Relaxed crystal structures

Zr5Ir3 (P63/mcm), relaxed in r2SCAN:
{"group": "P6_3/mcm", "cell": {"a": 8.034, "c": 5.527}, "sites": [["Zr", "4d", "1/3", "2/3", 0], ["Zr", "6g", 0.2426, 0, 0.25], ["Ir", "6g", 0.6022, 0, 0.25]]}

Zr5Sn3 (P63/mcm), relaxed in PBEsol:
{"group": "P6_3/mcm", "cell": {"a": 8.441, "c": 5.727}, "sites": [["Zr", "4d", "1/3", "2/3", 0], ["Zr", "6g", 0.2472, 0, 0.25], ["Sn", "6g", 0.6082, 0, 0.25]]}

Zr5Sn3Si (P63/mcm), relaxed in r2SCAN:
{"group": "P6_3/mcm", "cell": {"a": 8.683, "c": 5.874}, "sites": [["Zr", "4d", "1/3", "2/3", 0], ["Zr", "6g", 0.2572, 0, 0.25], ["Sn", "6g", 0.605, 0, 0.25], ["Si", "2b", 0, 0, 0]]}

Zr5AlSn3 (P63/mcm), relaxed in r2SCAN:
{"group": "P6_3/mcm", "cell": {"a": 8.713, "c": 5.898}, "sites": [["Zr", "4d", "1/3", "2/3", 0], ["Zr", "6g", 0.2687, 0, 0.25], ["Al", "2b", 0, 0, 0], ["Sn", "6g", 0.614, 0, 0.25]]}

Zr5ZnSn3 (P63/mcm), relaxed in r2SCAN:
{"group": "P6_3/mcm", "cell": {"a": 8.678, "c": 5.89}, "sites": [["Zr", "4d", "1/3", "2/3", 0], ["Zr", "6g", 0.2662, 0, 0.25], ["Zn", "2b", 0, 0, 0], ["Sn", "6g", 0.6148, 0, 0.25]]}

Zr5CdPb3 (P63/mcm), relaxed in r2SCAN:
{"group": "P6_3/mcm", "cell": {"a": 8.871, "c": 6.002}, "sites": [["Zr", "4d", "1/3", "2/3", 0], ["Zr", "6g", 0.2801, 0, 0.25], ["Cd", "2b", 0, 0, 0], ["Pb", "6g", 0.6206, 0, 0.25]]}

Zr5HgPb3 (P63/mcm), relaxed in r2SCAN:
{"group": "P6_3/mcm", "cell": {"a": 8.873, "c": 6.023}, "sites": [["Zr", "4d", "1/3", "2/3", 0], ["Zr", "6g", 0.2777, 0, 0.25], ["Hg", "2b", 0, 0, 0], ["Pb", "6g", 0.618, 0, 0.25]]}

Zr5Pt3 (P63/mcm), relaxed in r2SCAN:
{"group": "P6_3/mcm", "cell": {"a": 8.271, "c": 5.373}, "sites": [["Zr", "4d", "1/3", "2/3", 0], ["Zr", "6g", 0.2464, 0, 0.25], ["Pt", "6g", 0.6044, 0, 0.25]]}
